Relaxed crystal structures

La2MoO6 (I-42m), relaxed in PBE0:
{"group": "I-42m", "cell": {"a": 4.289, "c": 16.142}, "sites": [["La", "4e", 0, 0, 0.32], ["Mo", "2a", 0, 0, 0], ["O", "4d", 0, 0.5, 0.25], ["O", "8i", 0.229, 0.229, 0.0662]]}

La2MoO6 (P212121), relaxed in r2SCAN:
{"group": "P2_12_12_1", "cell": {"a": 5.465, "b": 8.997, "c": 21.992}, "sites": [["La", "4a", 0.0035, 0.2627, 0.3008], ["La", "4a", 0.0471, 0.7462, 0.9332], ["La", "4a", 0.0544, 0.0788, 0.0689], ["La", "4a", 0.084, 0.0955, 0.8326], ["Mo", "4a", 0.0123, 0.4717, 0.8133], ["Mo", "4a", 0.0913, 0.4652, 0.0511], ["O", "4a", 0.1119, 0.8259, 0.6339], ["O", "4a", 0.0832, 0.8302, 0.4037], ["O", "4a", 0.1654, 0.6119, 0.757], ["O", "4a", 0.2191, 0.1216, 0.3668], ["O", "4a", 0.1621, 0.0442, 0.4941], ["O", "4a", 0.2351, 0.4532, 0.6138], ["O", "4a", 0.1923, 0.3982, 0.4981], ["O", "4a", 0.2166, 0.1119, 0.6335], ["O", "4a", 0.2088, 0.3244, 0.7805], ["O", "4a", 0.2508, 0.3181, 0.0143], ["O", "4a", 0.2429, 0.4517, 0.3689], ["O", "4a", 0.2458, 0.0193, 0.2398]]}

Y2WO6 (I-42m), relaxed in r2SCAN:
{"group": "I-42m", "cell": {"a": 4.082, "c": 15.413}, "sites": [["Y", "4e", 0, 0, 0.3154], ["W", "2a", 0, 0, 0], ["O", "4d", 0, 0.5, 0.25], ["O", "8i", 0.2433, 0.2433, 0.0706]]}

La2WO6 (I-42m), relaxed in PBE0:
{"group": "I-42m", "cell": {"a": 4.292, "c": 16.216}, "sites": [["La", "4e", 0, 0, 0.3196], ["W", "2a", 0, 0, 0], ["O", "4d", 0, 0.5, 0.25], ["O", "8i", 0.2312, 0.2312, 0.0664]]}

Y2MoO6 (I-42m), relaxed in r2SCAN:
{"group": "I-42m", "cell": {"a": 4.077, "c": 15.38}, "sites": [["Y", "4e", 0, 0, 0.3157], ["Mo", "2a", 0, 0, 0], ["O", "4d", 0, 0.5, 0.25], ["O", "8i", 0.2418, 0.2418, 0.0703]]}
